Relaxed structures from a DFT study of an O vacancy holding one H in amorphous In-Ga-Zn oxide (In:Ga:Zn = 1:2:1)

They can include metastable forms and reference structures, such as a clean host or a free molecule. Learned potentials proposed many of the starting structures, and made any amorphous part.

A periodic cell (Ga36HIn18O98Zn18, charge +1), relaxed in r2SCAN:
171
Lattice="12.8322 0 0 0 12.8322 0 0 0 12.8322" pbc="T T T"
Zn 2.133 2.29 0.05
Zn 7.424 1.457 0.079
O 6.857 7.994 0.12
O 11.811 9.119 0.242
O 9.517 7.013 0.415
O 8.792 10.12 0.436
O 10.641 12.38 0.466
O 5.88 10.345 0.581
O 4.586 0.157 0.701
O 12.453 6.35 0.745
O 7.769 12.495 0.669
O 4.369 8.046 0.797
O 6.309 2.718 1.009
Ga 10.096 2.844 0.957
O 1.528 3.676 1.138
O 4.303 5.252 1.051
O 1.624 7.795 1.196
O 2.938 10.767 1.151
In 12.456 0.121 1.343
O 1.666 0.641 1.364
O 11.741 2.175 1.41
Ga 7.368 9.378 1.366
O 7.323 5.506 1.522
Ga 4.651 11.335 1.549
Ga 9.249 11.707 1.568
Zn 5 1.605 1.99
In 5.594 6.776 1.964
Ga 2.239 9.32 2.049
Ga 11.832 9.483 2.044
Ga 0.062 3.41 2.187
Ga 7.286 3.781 2.175
Zn 3.149 4.216 2.249
Zn 8.843 6.572 2.266
O 8.965 2.997 2.409
O 10.612 10.769 2.636
In 0.301 6.576 2.727
O 7.366 8.028 2.716
O 8.781 0.199 2.947
O 0.635 9.891 2.853
O 7.603 10.597 2.896
O 3.66 2.506 2.96
O 12.074 4.785 3.043
O 11.473 7.953 3.024
Zn 2.123 1.325 3.133
O 12.351 0.021 3.429
O 2.048 5.394 3.417
O 4.84 11.103 3.38
O 3.247 8.733 3.484
O 5.94 0.787 3.666
Ga 7.278 12.263 3.732
O 0.631 2.532 3.827
O 6.495 3.761 3.811
O 4.847 6.201 3.823
Ga 9.259 1.68 3.929
O 9.556 6.083 3.947
Ga 7.599 9.207 4.19
Ga 11.272 11.541 4.212
Zn 3.006 6.907 4.316
Zn 10.711 4.601 4.491
Ga 10.399 7.638 4.483
O 10.694 2.633 4.587
Ga 4.402 9.565 4.626
Ga 12.082 1.403 4.677
O 2.331 0.294 4.75
Zn 0.571 9.312 4.801
In 4.298 12.606 4.799
Ga 5.861 5.157 4.911
O 0.895 7.361 4.892
Ga 6.185 2.214 5.036
In 1.295 4.214 5.004
O 9.153 8.899 5.025
O 10.341 0.081 5.057
O 8 1.874 5.289
O 6.12 9.107 5.273
O 11.834 10.356 5.458
O 7.52 11.676 5.451
O 12.418 4.983 5.926
O 3.854 8 5.981
O 4.155 10.834 5.963
O 5.568 3.72 6.082
O 6.636 6.392 6.064
O 11.14 7.556 6.147
O 5.07 1.076 6.197
O 2.748 5.348 6.317
Ga 1.701 0.931 6.389
O 12.686 0.961 6.357
O 2.081 2.757 6.411
Ga 12.757 6.77 6.519
O 9.442 4.467 6.558
O 1.364 9.794 6.593
In 9.234 12.196 6.618
Zn 8.964 2.664 6.801
Ga 5.581 7.746 6.761
Zn 9.746 8.821 6.948
Zn 6.754 10.586 6.885
Zn 8.201 5.845 7.112
Ga 2.847 7.019 7.214
Ga 2.802 10.7 7.192
Zn 11.162 4.524 7.413
Ga 2.862 3.96 7.525
O 2.413 12.483 7.511
In 12.515 10.425 7.593
O 8.692 10.443 7.675
O 9.321 1.079 7.845
Ga 5.911 3.617 7.881
O 1.184 7.113 7.92
Ga 5.235 0.617 7.988
O 11.019 11.847 8.033
O 8.705 7.479 8.105
O 6.266 8.958 8.052
O 4.416 6.845 8.208
O 6.544 1.935 8.308
O 6.144 11.877 8.269
In 11.631 0.952 8.353
O 11.599 3.05 8.543
O 7.069 4.864 8.463
O 11.722 6.051 8.46
O 11.136 9.116 8.526
O 4.26 3.63 8.613
O 3.385 10.003 8.811
O 0.844 1.389 8.989
O 1.813 4.314 9.096
Zn 5.234 10.445 9.21
O 4.085 0.702 9.417
Ga 0.452 3.076 9.44
Ga 7.53 8.366 9.353
In 9.9 10.614 9.431
In 7.978 1.083 9.546
In 10.358 7.264 9.483
O 0.612 11.212 9.491
In 2.132 12.717 9.662
O 8.83 2.966 9.842
In 0.461 5.995 9.844
Ga 7.882 4.512 10.042
Ga 4.814 6.903 9.979
Zn 3.465 3.982 10.352
O 6.595 7.147 10.352
O 11.207 1.182 10.539
O 9.19 5.75 10.538
O 9.054 8.884 10.462
Ga 2.673 9.651 10.524
O 8.955 12.199 10.597
In 10.664 3.27 10.739
O 12.602 4.081 10.816
O 6.29 9.963 10.775
O 4.01 8.373 10.975
H 11.175 10.663 10.995
O 4.183 5.613 11.091
O 6.61 0.66 11.194
O 11.64 7.039 11.18
Ga 12.778 10.673 11.176
O 3.076 11.309 11.234
O 1.039 9.177 11.266
In 4.524 0.931 11.444
O 1.503 6.619 11.478
O 2.338 0.84 11.645
O 6.943 4.517 11.621
Ga 10.151 0.346 11.749
In 7.269 11.429 11.846
O 3.938 2.913 11.901
In 7.796 6.348 12.136
Ga 5.377 8.902 12.206
O 9.289 1.869 12.43
Zn 9.967 8.83 12.411
Ga 0.307 7.767 12.465
Zn 5.306 4.147 12.56
O 10.356 4.265 12.65
Ga 10.98 5.975 12.63
O 0.423 11.721 12.602
In 3.125 6.623 12.71
Ga 2.232 12.128 12.818

A periodic cell (Ga36HIn18O98Zn18, charge +1), relaxed in HSE06:
171
Lattice="12.8322 0 0 0 12.8322 0 0 0 12.8322" pbc="T T T"
Zn 7.432 1.456 0.084
Zn 2.14 2.279 0.062
O 6.842 8.012 0.117
O 11.807 9.118 0.259
O 9.497 7.005 0.416
O 8.787 10.112 0.456
O 10.643 12.381 0.471
O 5.867 10.347 0.626
O 4.603 0.16 0.701
O 12.435 6.359 0.75
O 7.785 12.488 0.66
O 4.362 8.036 0.79
Ga 10.1 2.849 0.949
O 6.32 2.722 1.013
O 4.281 5.266 1.035
O 1.511 3.664 1.14
O 2.929 10.77 1.146
O 1.616 7.799 1.191
In 12.45 0.125 1.345
O 1.65 0.629 1.362
O 11.735 2.175 1.419
Ga 7.351 9.39 1.375
O 7.292 5.508 1.535
Ga 4.633 11.347 1.562
Ga 9.256 11.697 1.565
Zn 5.018 1.602 1.999
In 5.571 6.771 1.959
Ga 2.237 9.319 2.047
Ga 11.841 9.481 2.055
Ga 0.058 3.402 2.199
Ga 7.282 3.785 2.182
Zn 3.131 4.221 2.235
Zn 8.805 6.577 2.268
O 8.962 2.999 2.395
O 10.616 10.764 2.64
In 0.298 6.565 2.717
O 7.34 8.033 2.712
O 8.787 0.192 2.946
O 3.651 2.505 2.924
O 0.642 9.9 2.854
O 7.597 10.594 2.92
O 12.08 4.783 3.046
O 11.501 7.957 3.043
Zn 2.123 1.327 3.129
O 12.342 0.019 3.426
O 2.034 5.388 3.423
O 4.811 11.117 3.39
O 3.265 8.731 3.466
O 5.947 0.777 3.683
Ga 7.295 12.262 3.748
O 0.628 2.531 3.836
O 6.497 3.749 3.817
O 4.85 6.178 3.812
Ga 9.26 1.682 3.906
O 9.568 6.086 3.929
Ga 7.594 9.191 4.19
Ga 11.267 11.541 4.213
Zn 3.011 6.908 4.302
Zn 10.712 4.596 4.49
Ga 10.408 7.629 4.48
O 10.696 2.619 4.571
Ga 4.397 9.572 4.618
Ga 12.081 1.392 4.68
O 2.356 0.311 4.754
Zn 0.565 9.329 4.802
In 4.306 12.601 4.825
Ga 5.856 5.142 4.911
O 0.916 7.378 4.869
Ga 6.201 2.2 5.046
In 1.306 4.203 5.006
O 9.145 8.867 5.02
O 10.344 0.075 5.063
O 8.016 1.879 5.275
O 6.114 9.112 5.271
O 11.821 10.362 5.464
O 7.536 11.698 5.467
O 12.452 4.992 5.927
O 3.856 7.986 5.972
O 4.12 10.824 5.954
O 5.598 3.704 6.089
O 6.624 6.379 6.063
O 11.168 7.547 6.135
O 5.089 1.064 6.211
O 2.763 5.334 6.314
Ga 1.704 0.927 6.386
O 12.692 0.959 6.359
O 2.078 2.755 6.419
O 9.485 4.463 6.54
Ga 12.8 6.783 6.466
O 1.34 9.819 6.603
In 9.244 12.211 6.627
Zn 9.01 2.657 6.766
Ga 5.579 7.745 6.75
Zn 9.771 8.82 6.936
Zn 6.777 10.584 6.888
Zn 8.208 5.817 7.086
Ga 2.856 7.003 7.207
Ga 2.788 10.703 7.202
Zn 11.197 4.543 7.42
Ga 2.867 3.955 7.524
O 2.416 12.489 7.516
In 12.501 10.434 7.6
O 8.714 10.451 7.659
O 9.319 1.086 7.853
Ga 5.925 3.597 7.889
O 1.187 7.09 7.893
Ga 5.242 0.599 8.005
O 6.29 8.941 8.044
O 11.018 11.856 8.044
O 8.744 7.447 8.077
O 4.415 6.865 8.209
O 6.54 1.917 8.343
O 6.109 11.843 8.252
In 11.645 0.944 8.366
O 11.613 3.037 8.531
O 7.108 4.824 8.456
O 11.719 6.038 8.518
O 11.13 9.127 8.526
O 4.271 3.636 8.603
O 3.37 9.987 8.808
O 0.838 1.374 9.014
O 1.818 4.307 9.088
Zn 5.228 10.418 9.212
Ga 7.566 8.305 9.293
O 4.09 0.683 9.433
Ga 0.462 3.072 9.42
In 9.886 10.618 9.424
In 10.374 7.278 9.491
O 0.604 11.223 9.481
In 8.002 1.12 9.566
In 2.137 12.714 9.668
O 8.852 2.987 9.884
In 0.461 5.979 9.856
Ga 4.804 6.933 9.979
Ga 7.9 4.531 10.057
Zn 3.488 3.996 10.343
O 6.584 7.174 10.334
O 9.03 8.896 10.424
O 11.194 1.171 10.541
O 9.159 5.809 10.546
Ga 2.653 9.644 10.517
O 8.944 12.206 10.595
In 10.699 3.244 10.745
O 12.618 4.061 10.803
O 6.209 10.031 10.836
O 3.995 8.383 10.983
H 11.162 10.662 10.992
O 4.166 5.64 11.077
O 6.612 0.679 11.197
O 11.624 7.049 11.197
Ga 12.778 10.683 11.162
O 3.025 11.3 11.223
O 1.016 9.174 11.252
In 4.527 0.942 11.449
O 1.487 6.623 11.479
O 6.931 4.562 11.615
O 2.358 0.833 11.653
Ga 10.142 0.335 11.755
In 7.248 11.454 11.849
O 3.948 2.915 11.89
In 7.774 6.389 12.12
Ga 5.358 8.931 12.224
O 9.297 1.86 12.439
Zn 9.965 8.828 12.434
Ga 0.291 7.77 12.466
Zn 5.308 4.148 12.569
O 10.379 4.256 12.632
Ga 10.964 5.98 12.633
O 0.404 11.732 12.591
In 3.119 6.636 12.692
Ga 2.211 12.121 12.81

A periodic cell (Ga36HIn18O98Zn18, net moment 1 μB), relaxed in r2SCAN:
171
Lattice="12.8322 0 0 0 12.8322 0 0 0 12.8322" pbc="T T T"
O 7.085 8.188 0.002
Zn 7.409 1.331 0.119
Zn 2.114 2.24 0.098
O 11.818 9.171 0.153
O 9.54 7.032 0.378
O 10.644 12.414 0.372
O 5.892 10.344 0.615
O 7.841 12.336 0.595
O 4.591 0.157 0.717
O 4.546 7.932 0.743
O 12.459 6.423 0.765
O 6.331 2.663 1.022
Ga 10.101 2.838 0.96
O 1.49 3.647 1.145
O 4.29 5.183 1.072
O 2.954 10.707 1.086
O 1.697 7.784 1.162
O 9.1 9.859 1.257
In 12.408 0.035 1.427
O 1.631 0.588 1.395
O 11.709 2.129 1.493
O 7.324 5.488 1.516
Ga 7.337 9.425 1.471
Ga 4.645 11.327 1.544
Ga 9.346 11.707 1.55
Zn 4.981 1.598 2.011
In 5.575 6.679 2.042
Ga 11.861 9.532 1.984
Ga 2.265 9.302 2.052
Ga 0.022 3.419 2.202
Ga 7.299 3.755 2.173
Zn 8.829 6.631 2.215
Zn 3.107 4.179 2.261
O 8.971 2.965 2.423
O 10.992 11.078 2.553
O 7.26 7.964 2.741
In 0.268 6.588 2.753
O 8.761 0.13 2.92
O 0.677 9.842 2.865
O 3.608 2.457 2.972
O 11.977 4.812 2.974
O 11.463 8.036 3.004
O 7.289 10.553 3.08
Zn 2.04 1.288 3.173
O 2.007 5.389 3.41
O 3.318 8.664 3.432
O 4.609 11.122 3.382
O 12.523 0.15 3.546
O 5.93 0.744 3.692
O 6.468 3.736 3.795
Ga 7.298 12.24 3.828
Ga 9.281 1.618 3.902
O 0.628 2.625 3.864
O 4.766 6.111 3.857
O 9.537 6.15 3.91
Ga 7.518 9.107 4.232
Zn 2.966 6.907 4.325
Ga 11.444 11.647 4.267
Zn 10.662 4.64 4.465
Ga 10.379 7.697 4.454
O 10.648 2.658 4.63
Ga 4.36 9.589 4.614
Ga 12.103 1.521 4.733
O 2.281 0.328 4.831
Zn 0.527 9.294 4.824
In 4.236 12.619 4.811
Ga 5.822 5.104 4.921
O 0.884 7.352 4.887
O 10.34 0.103 5.027
Ga 6.18 2.171 5.035
O 9.116 8.928 5.024
In 1.337 4.24 5.053
O 7.998 1.862 5.231
O 6.05 9.09 5.317
O 11.845 10.403 5.499
O 7.565 11.746 5.57
O 12.422 5.005 5.896
O 6.599 6.37 6.033
O 3.803 7.988 5.982
O 4.093 10.834 5.968
O 5.56 3.67 6.083
O 11.163 7.627 6.103
O 5.05 1.051 6.216
O 12.643 1.036 6.415
O 9.488 4.49 6.444
O 2.764 5.332 6.353
Ga 1.656 0.938 6.476
O 2.084 2.754 6.461
Zn 9.092 2.657 6.635
Ga 12.729 6.776 6.551
O 1.332 9.737 6.623
Ga 5.549 7.739 6.732
In 9.337 12.163 6.664
Zn 6.834 10.587 6.946
Zn 8.199 5.803 7.016
Zn 9.77 8.838 6.963
Ga 2.841 7.015 7.236
Ga 2.766 10.661 7.204
Zn 11.176 4.518 7.374
Ga 2.869 3.95 7.573
O 2.288 12.415 7.562
In 12.533 10.438 7.667
O 9.378 1.142 7.775
O 8.748 10.427 7.76
Ga 5.916 3.592 7.878
O 1.186 7.105 7.938
Ga 5.203 0.58 8.007
O 8.742 7.394 7.991
O 6.281 8.927 8.024
O 11.036 11.859 8.074
O 4.415 6.847 8.215
O 6.501 1.905 8.312
O 6.093 11.839 8.281
In 11.595 0.987 8.408
O 7.098 4.837 8.415
O 11.746 6.063 8.396
O 11.61 3.1 8.547
O 11.169 9.096 8.545
O 4.284 3.648 8.643
O 3.347 9.942 8.813
O 0.845 1.399 8.995
O 1.827 4.299 9.132
Ga 7.566 8.25 9.227
Zn 5.195 10.389 9.187
O 4.029 0.692 9.417
In 7.994 1.145 9.482
Ga 0.444 3.076 9.479
In 10.377 7.221 9.464
In 9.969 10.563 9.583
O 0.521 11.199 9.588
In 2.071 12.689 9.711
O 8.819 2.994 9.847
In 0.477 6 9.84
Ga 7.853 4.527 10.033
Ga 4.809 6.893 9.99
O 6.606 7.105 10.303
O 9.036 8.687 10.331
Zn 3.47 3.95 10.389
O 9.026 12.4 10.422
O 9.247 5.671 10.521
O 11.265 1.337 10.575
Ga 2.686 9.628 10.556
In 10.639 3.409 10.722
O 12.609 4.129 10.818
O 6.212 10.001 10.762
O 4.031 8.358 11.002
O 4.209 5.585 11.097
O 11.702 6.979 11.143
O 6.605 0.633 11.184
O 3.054 11.308 11.225
O 1.056 9.146 11.275
Ga 12.663 10.567 11.279
In 4.514 0.873 11.45
O 1.548 6.582 11.48
O 6.944 4.566 11.628
Ga 10.159 0.448 11.695
O 2.312 0.814 11.679
H 9.091 10.456 11.749
In 7.38 11.424 11.662
O 3.951 2.868 11.921
In 7.815 6.405 12.101
Ga 5.466 8.92 12.197
Ga 0.358 7.751 12.444
O 9.236 1.891 12.46
Zn 9.818 8.986 12.486
Zn 5.328 4.105 12.572
Ga 11.003 6.008 12.633
O 10.417 4.278 12.695
In 3.174 6.606 12.71
O 0.389 11.652 12.665
Ga 2.187 12.089 12.83

A periodic cell (Ga36HIn18O98Zn18, net moment 1 μB), relaxed in HSE06:
171
Lattice="12.8322 0 0 0 12.8322 0 0 0 12.8322" pbc="T T T"
Zn 7.422 1.324 0.123
Zn 2.128 2.23 0.11
O 11.835 9.159 0.205
O 9.522 7.031 0.38
O 10.646 12.409 0.394
O 7.856 12.321 0.584
O 4.608 0.163 0.719
O 4.535 7.917 0.733
O 5.863 10.338 0.667
O 12.443 6.417 0.765
O 6.348 2.663 1.027
Ga 10.103 2.839 0.955
O 1.475 3.635 1.145
O 4.266 5.196 1.053
O 2.94 10.716 1.083
O 1.687 7.791 1.154
O 9.077 9.861 1.301
In 12.407 0.041 1.426
O 1.615 0.576 1.389
O 11.706 2.132 1.493
O 7.289 5.482 1.547
Ga 7.313 9.434 1.484
Ga 4.621 11.343 1.557
Ga 9.348 11.698 1.562
Zn 5.002 1.599 2.022
In 5.551 6.672 2.037
Ga 2.271 9.298 2.048
Ga 11.895 9.531 2.02
Ga 0.021 3.41 2.211
Ga 7.297 3.752 2.188
Zn 3.09 4.189 2.248
Zn 8.786 6.626 2.215
O 8.97 2.957 2.414
O 10.998 11.063 2.565
In 0.263 6.573 2.742
O 7.23 7.966 2.734
O 8.76 0.119 2.925
O 3.6 2.46 2.93
O 0.705 9.852 2.882
O 11.99 4.803 2.987
O 11.503 8.034 3.034
O 7.267 10.551 3.104
Zn 2.047 1.292 3.164
O 1.99 5.386 3.415
O 3.339 8.658 3.413
O 4.581 11.139 3.39
O 12.509 0.149 3.54
O 5.931 0.735 3.711
O 6.469 3.714 3.808
O 4.763 6.08 3.844
Ga 7.301 12.235 3.84
Ga 9.286 1.609 3.895
O 0.63 2.623 3.872
O 9.55 6.149 3.889
Ga 7.51 9.093 4.227
Zn 2.97 6.906 4.316
Ga 11.44 11.647 4.271
Ga 10.386 7.684 4.45
Zn 10.66 4.631 4.467
O 10.655 2.641 4.617
Ga 4.357 9.594 4.601
Ga 12.111 1.514 4.735
O 2.306 0.346 4.826
Zn 0.535 9.299 4.833
In 4.244 12.611 4.84
Ga 5.812 5.083 4.921
O 0.899 7.356 4.887
O 10.339 0.097 5.033
O 9.108 8.898 5.008
Ga 6.196 2.154 5.05
In 1.334 4.239 5.054
O 8.013 1.857 5.226
O 6.04 9.08 5.305
O 11.843 10.407 5.501
O 7.573 11.765 5.579
O 12.442 5.008 5.911
O 6.578 6.35 6.036
O 3.795 7.974 5.971
O 4.071 10.82 5.959
O 5.587 3.653 6.094
O 11.178 7.617 6.093
O 5.067 1.039 6.232
O 2.769 5.321 6.347
O 12.655 1.024 6.413
O 9.512 4.478 6.44
Ga 1.667 0.939 6.464
O 2.074 2.758 6.466
Ga 12.752 6.783 6.524
Zn 9.114 2.644 6.622
O 1.319 9.773 6.636
Ga 5.535 7.735 6.716
In 9.334 12.185 6.669
Zn 9.779 8.831 6.944
Zn 6.846 10.588 6.943
Zn 8.194 5.772 6.998
Ga 2.838 7.003 7.227
Ga 2.761 10.675 7.215
Zn 11.191 4.536 7.392
Ga 2.872 3.948 7.569
O 2.334 12.444 7.56
O 8.764 10.436 7.722
In 12.515 10.444 7.661
O 9.379 1.145 7.795
Ga 5.927 3.573 7.89
O 1.183 7.087 7.922
Ga 5.218 0.568 8.025
O 8.765 7.364 7.951
O 6.286 8.918 8.002
O 11.031 11.867 8.075
O 4.404 6.864 8.212
O 6.513 1.891 8.341
O 6.073 11.813 8.266
In 11.614 0.974 8.415
O 7.126 4.798 8.422
O 11.738 6.065 8.437
O 11.618 3.08 8.537
O 11.166 9.108 8.541
O 4.288 3.642 8.63
O 3.34 9.938 8.81
O 0.842 1.391 9.019
O 1.831 4.301 9.122
Ga 7.576 8.202 9.155
Zn 5.194 10.374 9.191
O 4.055 0.677 9.442
Ga 0.455 3.082 9.446
In 8.021 1.177 9.512
In 10.377 7.248 9.47
O 0.536 11.224 9.549
In 9.942 10.557 9.553
In 2.095 12.701 9.708
O 8.842 3.017 9.897
In 0.465 5.998 9.851
Ga 4.794 6.924 9.985
Ga 7.872 4.548 10.054
O 8.996 8.723 10.249
O 6.588 7.137 10.273
Zn 3.494 3.964 10.379
O 9.015 12.387 10.426
O 9.208 5.749 10.527
Ga 2.665 9.623 10.543
O 11.252 1.301 10.575
In 10.68 3.357 10.739
O 12.617 4.113 10.798
O 6.133 10.079 10.823
O 4.015 8.373 11.005
O 4.186 5.614 11.078
O 6.62 0.647 11.189
O 11.684 6.989 11.153
O 1.026 9.148 11.247
Ga 12.689 10.604 11.224
O 3.001 11.298 11.212
In 4.534 0.89 11.463
O 1.528 6.596 11.479
O 6.938 4.627 11.63
Ga 10.156 0.414 11.707
O 2.345 0.812 11.685
In 7.39 11.427 11.661
H 9.119 10.43 11.754
O 3.973 2.875 11.909
In 7.801 6.474 12.062
Ga 5.438 8.95 12.218
O 9.255 1.871 12.467
Ga 0.338 7.76 12.45
Zn 5.34 4.114 12.584
Ga 10.984 6.011 12.631
Zn 9.868 9.003 12.571
O 0.37 11.673 12.635
O 10.429 4.267 12.674
In 3.162 6.614 12.693
O 7.065 8.217 12.827
Ga 2.169 12.084 12.815

A periodic cell (Ga36HIn18O98Zn18, charge -1), relaxed in r2SCAN:
171
Lattice="12.8322 0 0 0 12.8322 0 0 0 12.8322" pbc="T T T"
Zn 7.425 1.321 0.143
Zn 2.101 2.227 0.092
O 6.936 8.128 0.073
O 11.769 9.111 0.243
O 9.497 7.031 0.364
O 10.607 12.394 0.401
O 4.61 0.183 0.737
O 12.434 6.388 0.739
O 5.858 10.35 0.66
O 7.804 12.333 0.652
O 4.421 7.999 0.789
O 6.343 2.674 1.021
Ga 10.1 2.822 0.958
O 4.279 5.218 1.042
O 1.487 3.639 1.134
O 2.925 10.719 1.066
O 1.641 7.777 1.179
In 12.396 -0.001 1.406
O 1.611 0.562 1.368
O 9.078 9.827 1.351
O 11.711 2.115 1.483
O 7.295 5.485 1.526
Ga 7.301 9.429 1.488
Ga 4.606 11.355 1.552
Ga 9.318 11.688 1.582
Zn 5.009 1.61 2.03
In 5.562 6.72 1.998
Ga 2.27 9.293 2.032
Ga 11.855 9.513 2.032
Ga 0.022 3.404 2.195
Ga 7.305 3.762 2.18
Zn 3.113 4.19 2.231
Zn 8.791 6.627 2.201
O 8.972 2.954 2.424
O 10.987 11.066 2.574
In 0.274 6.578 2.715
O 7.247 7.966 2.756
O 3.606 2.467 2.944
O 0.688 9.854 2.861
O 8.778 0.117 2.965
O 11.995 4.8 2.981
O 11.486 8.01 3.046
Zn 2.051 1.275 3.131
O 7.254 10.559 3.116
O 2.017 5.39 3.392
O 3.295 8.675 3.442
O 4.565 11.133 3.382
O 12.529 0.137 3.534
O 5.947 0.744 3.714
O 0.649 2.614 3.85
O 6.472 3.728 3.802
O 4.775 6.113 3.828
Ga 9.296 1.615 3.923
O 9.517 6.12 3.886
Ga 7.312 12.237 3.871
Ga 7.522 9.104 4.244
Zn 2.975 6.905 4.317
Ga 11.457 11.638 4.278
Zn 10.665 4.627 4.456
Ga 10.364 7.657 4.454
O 10.677 2.649 4.61
Ga 4.359 9.591 4.614
Ga 12.127 1.509 4.724
O 2.304 0.343 4.8
Zn 0.567 9.283 4.794
In 4.254 12.621 4.829
Ga 5.825 5.116 4.908
O 0.899 7.338 4.898
Ga 6.196 2.18 5.049
In 1.35 4.242 5.032
O 9.122 8.911 5.028
O 10.373 0.098 5.062
O 8.014 1.871 5.248
O 6.045 9.068 5.303
O 11.854 10.362 5.482
O 7.603 11.74 5.61
O 12.438 4.977 5.898
O 6.597 6.368 6.039
O 3.809 7.994 5.968
O 4.146 10.839 5.975
O 5.568 3.684 6.085
O 11.134 7.538 6.096
O 5.069 1.065 6.225
O 2.768 5.357 6.344
Ga 1.703 0.961 6.449
O 12.691 1.049 6.405
O 2.121 2.777 6.444
O 9.488 4.463 6.448
Ga 12.733 6.761 6.535
O 1.393 9.785 6.553
Zn 9.077 2.637 6.688
Ga 5.555 7.757 6.727
In 9.395 12.125 6.708
Zn 8.208 5.797 7.009
Zn 9.799 8.849 6.963
Zn 6.891 10.613 7.014
Ga 2.835 7.047 7.227
Ga 2.803 10.698 7.2
Zn 11.184 4.497 7.366
O 2.447 12.492 7.525
Ga 2.886 3.98 7.564
In 12.579 10.393 7.63
O 9.397 1.116 7.805
O 8.801 10.425 7.833
Ga 5.933 3.598 7.879
O 1.178 7.125 7.928
Ga 5.21 0.597 8.018
O 8.747 7.392 7.969
O 6.297 8.954 8.015
O 11.123 11.851 8.045
O 4.41 6.88 8.21
O 6.53 1.913 8.311
O 6.096 11.858 8.321
In 11.626 0.976 8.4
O 7.127 4.827 8.417
O 11.755 6.026 8.401
O 11.211 9.034 8.448
O 11.624 3.082 8.548
O 4.298 3.671 8.637
O 3.358 9.924 8.787
O 0.868 1.396 8.993
O 1.836 4.31 9.123
Ga 7.603 8.286 9.197
Zn 5.178 10.401 9.211
O 4.065 0.748 9.444
In 10.384 7.221 9.436
In 7.997 1.112 9.505
Ga 0.465 3.076 9.467
O 0.731 11.116 9.471
In 10.182 10.538 9.698
In 2.13 12.708 9.681
In 0.467 5.999 9.845
O 8.833 2.973 9.858
Ga 7.876 4.509 10.039
Ga 4.79 6.962 9.99
O 6.598 7.165 10.269
O 9.062 8.685 10.318
Zn 3.498 3.973 10.386
O 9.241 5.686 10.51
Ga 2.569 9.667 10.498
O 9.011 12.371 10.455
O 11.277 1.298 10.578
In 10.661 3.361 10.734
O 12.625 4.105 10.821
O 6.112 10.037 10.819
O 3.947 8.38 11.008
O 4.197 5.629 11.078
O 11.677 6.976 11.133
Ga 12.531 10.632 11.116
O 6.609 0.644 11.209
O 3.059 11.307 11.206
O 0.959 9.193 11.275
In 4.526 0.894 11.484
O 1.51 6.622 11.474
O 6.936 4.603 11.612
Ga 10.164 0.4 11.694
O 2.329 0.819 11.669
In 7.361 11.422 11.688
O 3.958 2.894 11.924
H 8.831 10.312 11.883
In 7.792 6.471 12.03
Ga 5.362 8.966 12.232
Ga 0.294 7.786 12.44
O 9.252 1.866 12.457
Zn 5.341 4.125 12.578
Ga 10.964 6.006 12.615
Zn 9.832 9.007 12.552
O 0.334 11.68 12.557
O 10.406 4.262 12.684
In 3.137 6.635 12.687
Ga 2.131 12.057 12.769
